Relaxed structures from a DFT study of Mo(NMe2)4 adsorbed on hydroxylated monoclinic HfO2(-111), with 2.3 terminal OH and 2.3 bridging OH per nm²

They can include metastable forms and reference structures, such as a clean host or a free molecule. Learned potentials proposed many of the starting structures, and made any amorphous part.

A slab (C8H36Hf36MoN4O78), relaxed in r2SCAN+rVV10 with the first 45 atoms held:
163
Lattice="11.8704 0 0 -4.9449 11.0328 0 0 0 35" pbc="T T F"
H 5.751 0.775 5.004
H 0.148 4.439 5
H 6.411 8.122 5.001
O 6.536 0.742 5.556
O 0.933 4.409 5.553
O 7.196 8.091 5.554
H 7.313 2.317 5.789
H 1.708 5.995 5.787
H -3.897 9.674 5.787
O 7.827 3.063 6.194
O 2.221 6.74 6.193
O -3.384 10.418 6.194
O 10.59 0.437 6.717
O 4.985 4.115 6.717
O -0.62 7.793 6.717
O 4.18 0.523 6.891
O -1.425 4.201 6.891
O 4.84 7.878 6.891
O 1.743 1.992 7.309
Hf 9.5 2.307 7.263
O 8.008 5.67 7.308
Hf 3.895 5.984 7.263
O 2.403 9.348 7.307
Hf -1.71 9.662 7.263
Hf 6.26 0.164 7.485
O 8.253 0.694 7.528
Hf 3.756 2.563 7.468
Hf 0.655 3.841 7.484
O 2.648 4.372 7.528
Hf -1.849 6.241 7.467
Hf 6.92 7.519 7.484
O -2.957 8.05 7.527
Hf 4.416 9.918 7.467
Hf 0.508 0.409 7.787
Hf 6.774 4.087 7.787
Hf 1.168 7.764 7.787
O 5.817 2.115 8.188
O 0.213 5.793 8.187
O 6.478 9.47 8.187
O -0.555 2.245 8.378
O 5.71 5.923 8.378
O 0.104 9.6 8.378
O 8.502 3.201 8.729
O 2.897 6.879 8.728
O -2.708 10.556 8.728
O 3.714 2.77 9.435
O -1.908 6.44 9.424
O 4.359 10.149 9.45
O 6.634 0.159 9.806
O 1.006 3.816 9.785
O 7.267 7.514 9.787
O 6.474 3.963 9.947
O 0.869 7.662 9.935
O 0.2 0.309 9.95
Hf 5.509 1.97 10.294
Hf -0.112 5.647 10.281
Hf 6.124 9.357 10.335
Hf 6 5.956 10.524
Hf 0.396 9.648 10.525
O 4.219 0.422 10.581
Hf -0.273 2.285 10.601
O -1.385 4.09 10.615
O 4.876 7.762 10.592
O 9.622 1.676 10.703
O 4.029 5.341 10.675
Hf 2.907 7.156 10.744
O -1.583 9.053 10.678
Hf -2.708 10.866 10.743
Hf 8.523 3.484 10.756
Hf 2.755 3.785 10.976
Hf -2.852 7.495 10.952
Hf 8.399 0.098 11.052
O 8.046 5.465 11.333
O 1.77 1.809 11.35
O 2.436 9.144 11.358
O 1.618 5.61 11.484
O -3.984 9.328 11.505
O 7.243 1.943 11.57
O -1.044 6.697 11.809
O 4.558 2.951 11.866
O 5.18 10.311 11.936
O 6.008 6.252 12.543
O 0.41 9.99 12.544
O -0.296 2.539 12.627
O 3.196 7.127 12.867
O -2.416 10.896 12.902
O 8.839 3.536 12.964
O -3.181 7.385 13.021
O 2.444 3.677 13.075
O 3.097 11.025 13.199
Hf 1.427 1.697 13.495
Hf 7.744 5.39 13.462
Hf 2.128 9.008 13.456
Hf 7.645 1.965 13.803
Hf 4.504 3.219 13.813
O 0.001 5.116 13.801
Hf 1.993 5.6 13.783
Hf -1.096 6.948 13.751
Hf -3.622 9.294 13.781
O 6.272 8.755 13.876
O 5.66 1.427 13.973
O 6.525 3.793 13.972
Hf 5.008 7.119 14.02
O 0.914 7.466 13.959
Hf 5.119 10.539 14.047
Hf -0.613 10.851 14.007
O 0.254 0.089 14.08
Hf -1.286 3.577 14.209
O 4.095 5.233 14.416
O -1.504 8.968 14.364
O 9.722 1.584 14.496
O 3.263 1.67 14.55
O -2.342 5.476 14.462
O 3.876 8.863 14.469
O 0.517 2.773 15.07
O 6.7 6.372 15.079
O 1.04 10.006 15.085
H 1.058 3.501 15.463
H 7.245 7.111 15.463
H 1.601 10.694 15.468
O 1.807 5.074 15.749
O -3.708 8.555 15.698
O 7.665 1.629 15.885
H -2.837 8.486 16.098
H 7.779 3.986 16.21
H 2.662 5.037 16.187
H 0.677 0.545 16.309
H 6.864 1.842 16.372
N 9.884 3.646 16.451
H 6.634 9.858 16.458
N 4.603 10.522 16.458
H 8.723 5.415 16.611
H 3.104 9.006 16.562
H 5.44 8.592 16.672
C 8.626 4.342 16.792
H -0.881 5.424 16.783
C 5.679 9.64 16.918
Mo 9.705 1.545 16.978
C 3.384 9.943 17.049
H 2.545 10.629 17.003
H 0.022 3.941 17.104
C -0.954 4.402 17.182
C 0.82 0.932 17.311
H 1.605 1.698 17.273
N -0.423 1.491 17.827
H 8.403 4.206 17.857
H 1.173 0.124 17.969
H 5.806 9.679 18.009
H 3.561 9.725 18.108
H 7.146 2.543 18.209
H -1.218 4.492 18.243
N 8.831 1.372 18.698
H 6.763 0.939 18.891
C 7.457 1.791 18.931
H 0.661 2.875 19.003
C -0.112 2.106 19.121
H 10.221 0.097 19.646
H -0.993 2.567 19.56
C 9.259 0.564 19.84
H 0.288 1.358 19.817
H 7.359 2.236 19.93
H 3.582 10.807 20.05
H 9.337 1.178 20.747

A slab (C8H36Hf36MoN4O78), relaxed in r2SCAN+rVV10 with the first 45 atoms held:
163
Lattice="11.8704 0 0 -4.9449 11.0328 0 0 0 35" pbc="T T F"
H 5.751 0.775 5.004
H 0.148 4.439 5
H 6.411 8.122 5.001
O 6.536 0.742 5.556
O 0.933 4.409 5.553
O 7.196 8.091 5.554
H 7.313 2.317 5.789
H 1.708 5.995 5.787
H -3.897 9.674 5.787
O 7.827 3.063 6.194
O 2.221 6.74 6.193
O -3.384 10.418 6.194
O 10.59 0.437 6.717
O 4.985 4.115 6.717
O -0.62 7.793 6.717
O 4.18 0.523 6.891
O -1.425 4.201 6.891
O 4.84 7.878 6.891
O 1.743 1.992 7.309
Hf 9.5 2.307 7.263
O 8.008 5.67 7.308
Hf 3.895 5.984 7.263
O 2.403 9.348 7.307
Hf -1.71 9.662 7.263
Hf 6.26 0.164 7.485
O 8.253 0.694 7.528
Hf 3.756 2.563 7.468
Hf 0.655 3.841 7.484
O 2.648 4.372 7.528
Hf -1.849 6.241 7.467
Hf 6.92 7.519 7.484
O -2.957 8.05 7.527
Hf 4.416 9.918 7.467
Hf 0.508 0.409 7.787
Hf 6.774 4.087 7.787
Hf 1.168 7.764 7.787
O 5.817 2.115 8.188
O 0.213 5.793 8.187
O 6.478 9.47 8.187
O -0.555 2.245 8.378
O 5.71 5.923 8.378
O 0.104 9.6 8.378
O 8.502 3.201 8.729
O 2.897 6.879 8.728
O -2.708 10.556 8.728
O 3.712 2.776 9.44
O -1.896 6.467 9.428
O 4.352 10.127 9.435
O 6.627 0.168 9.803
O 1.014 3.822 9.799
O 7.274 7.515 9.776
O 0.2 0.305 9.945
O 6.466 3.967 9.949
O 0.865 7.658 9.939
Hf 5.497 1.978 10.296
Hf -0.113 5.656 10.293
Hf 6.154 9.332 10.283
Hf 5.996 5.961 10.536
Hf 0.394 9.644 10.547
O 4.22 0.415 10.568
Hf -0.285 2.287 10.592
O -1.387 4.093 10.556
O 4.878 7.762 10.591
O 9.61 1.678 10.692
Hf 8.52 3.511 10.739
O 4.025 5.34 10.706
O -1.566 9.048 10.714
Hf 2.905 7.165 10.755
Hf -2.702 10.862 10.757
Hf 8.361 0.11 11.013
Hf 2.749 3.781 10.991
Hf -2.844 7.488 10.973
O 8.036 5.5 11.314
O 1.755 1.797 11.365
O 2.417 9.136 11.361
O 1.622 5.626 11.511
O -3.972 9.317 11.493
O 7.239 1.96 11.58
O -1.059 6.659 11.847
O 5.19 10.32 11.835
O 4.54 2.908 11.883
O -0.293 2.588 12.618
O 5.998 6.247 12.558
O 0.436 10.047 12.577
O 8.873 3.593 12.841
O 3.206 7.19 12.92
O -2.391 10.897 12.926
O 2.426 3.674 13.078
O -3.17 7.364 13.062
O 3.047 10.989 13.12
Hf 1.429 1.704 13.508
Hf 7.763 5.398 13.459
Hf 2.149 9.042 13.513
O 6.286 8.705 13.742
Hf 7.693 2.02 13.756
Hf 4.522 3.232 13.825
O 6.513 3.821 13.836
O -0.036 5.064 13.848
Hf 1.961 5.584 13.791
Hf -1.109 6.903 13.813
Hf -3.596 9.291 13.812
Hf 5.167 10.505 13.79
O 0.256 0.075 14.004
Hf 5.013 7.128 14.036
O 0.912 7.447 13.964
Hf -0.585 10.854 14.059
O 5.745 1.446 14.16
O 9.715 1.433 14.173
Hf -1.373 3.466 14.194
O 4.073 5.231 14.422
O -1.524 8.956 14.383
O 3.277 1.696 14.513
O -2.364 5.429 14.573
O 3.927 8.971 14.592
O 0.395 2.685 15.147
O 6.696 6.357 15.105
O 1.014 9.928 15.142
O 8.618 3.053 15.455
H 0.921 3.433 15.528
H 7.214 7.103 15.501
O 1.761 4.987 15.745
O -3.894 8.704 15.741
H 0.73 9.278 15.834
H 8.179 3.814 15.852
H 0.005 6.515 16.088
H -2.753 11.009 16.128
H 2.61 4.926 16.193
H -3.182 8.804 16.386
H 3.942 0.009 16.559
H -1.492 7.377 16.627
H 2.192 7.476 16.657
C 2.914 0.095 16.948
C -0.487 7.051 16.912
H 2.811 1.128 17.308
N 0.32 8.198 17.328
H 6.409 0.048 17.493
C 1.706 7.807 17.584
H -0.584 6.296 17.706
H 2.263 8.659 17.976
N -2.23 10.143 17.992
H -4.327 10.305 18.087
H 5.947 1.555 18.315
H 1.773 6.972 18.297
C 6.315 0.53 18.469
Mo -0.586 9.336 18.67
C -3.451 10.414 18.739
H 7.32 0.607 18.906
H 1.483 0.403 19.145
N 0.485 10.796 19.334
H -2.724 7.451 19.451
H -3.545 9.709 19.564
N -0.879 8.154 20.159
H -1.747 6.222 20.281
C -2.036 7.282 20.282
H 4.804 1.429 20.492
C 5.219 0.419 20.614
H 0.995 8.503 21.035
H 0.463 6.808 21.107
H 6.166 0.52 21.161
H -2.576 7.474 21.22
C 0.129 7.853 21.166
H -0.413 10.867 21.227
H -0.271 8.011 22.177

A slab (C8H36Hf36MoN4O78), relaxed in r2SCAN+rVV10 with the first 45 atoms held:
163
Lattice="11.8704 0 0 -4.9449 11.0328 0 0 0 35" pbc="T T F"
H 5.751 0.775 5.004
H 0.148 4.439 5
H 6.411 8.122 5.001
O 6.536 0.742 5.556
O 0.933 4.409 5.553
O 7.196 8.091 5.554
H 7.313 2.317 5.789
H 1.708 5.995 5.787
H -3.897 9.674 5.787
O 7.827 3.063 6.194
O 2.221 6.74 6.193
O -3.384 10.418 6.194
O 10.59 0.437 6.717
O 4.985 4.115 6.717
O -0.62 7.793 6.717
O 4.18 0.523 6.891
O -1.425 4.201 6.891
O 4.84 7.878 6.891
O 1.743 1.992 7.309
Hf 9.5 2.307 7.263
O 8.008 5.67 7.308
Hf 3.895 5.984 7.263
O 2.403 9.348 7.307
Hf -1.71 9.662 7.263
Hf 6.26 0.164 7.485
O 8.253 0.694 7.528
Hf 3.756 2.563 7.468
Hf 0.655 3.841 7.484
O 2.648 4.372 7.528
Hf -1.849 6.241 7.467
Hf 6.92 7.519 7.484
O -2.957 8.05 7.527
Hf 4.416 9.918 7.467
Hf 0.508 0.409 7.787
Hf 6.774 4.087 7.787
Hf 1.168 7.764 7.787
O 5.817 2.115 8.188
O 0.213 5.793 8.187
O 6.478 9.47 8.187
O -0.555 2.245 8.378
O 5.71 5.923 8.378
O 0.104 9.6 8.378
O 8.502 3.201 8.729
O 2.897 6.879 8.728
O -2.708 10.556 8.728
O 3.713 2.77 9.435
O -1.908 6.439 9.424
O 4.359 10.15 9.45
O 6.635 0.16 9.807
O 1.005 3.816 9.785
O 7.268 7.513 9.787
O 6.474 3.962 9.947
O 0.869 7.663 9.935
O 0.201 0.309 9.951
Hf 5.508 1.97 10.294
Hf -0.112 5.646 10.281
Hf 6.123 9.357 10.336
Hf 6 5.955 10.523
Hf 0.396 9.649 10.525
O 4.219 0.422 10.58
Hf -0.274 2.284 10.604
O -1.385 4.09 10.618
O 4.875 7.761 10.59
O 9.622 1.675 10.703
O 4.029 5.341 10.675
Hf 2.908 7.156 10.744
O -1.583 9.054 10.678
Hf -2.709 10.867 10.743
Hf 8.523 3.483 10.756
Hf -2.851 7.495 10.95
Hf 2.755 3.785 10.975
Hf 8.401 0.097 11.054
O 8.047 5.462 11.333
O 1.768 1.81 11.352
O 2.436 9.145 11.36
O 1.618 5.61 11.482
O -3.984 9.328 11.505
O 7.242 1.943 11.571
O -1.042 6.698 11.807
O 4.556 2.952 11.864
O 5.18 10.307 11.936
O 6.009 6.255 12.541
O 0.412 9.994 12.542
O -0.303 2.533 12.633
O 3.197 7.125 12.865
O -2.417 10.896 12.902
O 8.842 3.53 12.969
O -3.181 7.385 13.017
O 2.443 3.678 13.074
O 3.107 11.031 13.205
Hf 1.424 1.697 13.497
Hf 7.743 5.39 13.461
Hf 2.127 9.008 13.457
Hf -1.095 6.951 13.748
Hf 7.639 1.968 13.802
Hf 4.501 3.22 13.811
O 0.002 5.12 13.8
Hf 1.995 5.601 13.783
Hf -3.62 9.293 13.779
O 6.273 8.754 13.881
O 5.658 1.428 13.965
O 6.523 3.795 13.967
Hf 5.009 7.117 14.02
O 0.915 7.468 13.956
Hf -0.614 10.852 14.005
O 0.252 0.087 14.081
Hf 5.121 10.531 14.057
Hf -1.284 3.587 14.218
O 4.098 5.232 14.413
O -1.501 8.97 14.359
O 9.723 1.589 14.542
O 3.263 1.671 14.548
O -2.341 5.479 14.455
O 3.875 8.86 14.465
O 0.52 2.777 15.068
O 6.702 6.369 15.075
O 1.04 10.007 15.084
H 1.061 3.498 15.473
H 7.249 7.107 15.46
H 1.602 10.694 15.469
O 1.813 5.082 15.748
O -3.698 8.539 15.689
O 7.642 1.631 15.881
H -2.828 8.473 16.093
H 7.792 4.005 16.224
H 2.665 5.047 16.192
H 0.69 0.508 16.301
H 6.84 1.823 16.374
N 9.9 3.682 16.462
H 6.666 9.83 16.481
N 4.639 10.496 16.454
H 8.726 5.446 16.608
H 3.14 8.981 16.569
H 5.47 8.566 16.686
C 8.641 4.373 16.798
H -0.854 5.461 16.753
Mo 9.689 1.56 16.921
C 5.706 9.616 16.93
C 3.415 9.926 17.044
H 2.575 10.611 16.98
H 0.035 3.978 17.108
C -0.937 4.448 17.174
C 0.82 0.911 17.299
H 1.624 1.66 17.254
N -0.41 1.511 17.784
H 8.422 4.247 17.866
H 1.154 0.107 17.973
H 5.82 9.662 18.022
H 3.582 9.725 18.107
H 7.134 2.603 18.175
H -1.2 4.564 18.232
N 8.804 1.398 18.645
H 6.733 1.006 18.863
C 7.443 1.846 18.892
H 0.679 2.904 18.948
C -0.113 2.151 19.059
H -0.992 2.638 19.474
H 10.197 0.122 19.575
C 9.237 0.587 19.779
H 0.258 1.413 19.785
H 7.367 2.295 19.891
H 3.56 10.831 19.996
H 9.323 1.202 20.683

The free adsorbate (C8H24MoN4), relaxed in r2SCAN+rVV10:
37
C8H24MoN4
Mo -0.001 0.002 0
C 2.814 -0.451 -0.893
N 1.928 -0.064 0.193
C 2.651 0.628 1.246
H 3.579 -1.158 -0.541
H 3.342 0.413 -1.322
H 2.245 -0.936 -1.687
H 1.96 0.94 2.031
H 3.176 1.518 0.871
H 3.407 -0.029 1.7
C -0.403 1.856 -2.316
N -0.488 1.661 -0.879
C -0.577 2.93 -0.176
H -0.3 0.893 -2.819
H 0.452 2.488 -2.597
H -1.309 2.346 -2.7
H -1.491 3.471 -0.458
H -0.603 2.761 0.902
H 0.274 3.589 -0.403
C -0.38 -0.932 2.82
N -0.85 -0.078 1.743
C -2.213 0.37 1.977
H -1.03 -1.807 2.966
H 0.63 -1.284 2.605
H -0.355 -0.384 3.773
H -2.909 -0.473 2.102
H -2.557 0.979 1.139
H -2.274 0.98 2.889
C -1.867 -1.556 -1.749
N -0.591 -1.515 -1.055
C -0.023 -2.845 -0.909
H -2.291 -0.552 -1.815
H -2.593 -2.207 -1.241
H -1.746 -1.942 -2.772
H 0.916 -2.793 -0.355
H 0.185 -3.292 -1.892
H -0.703 -3.528 -0.378
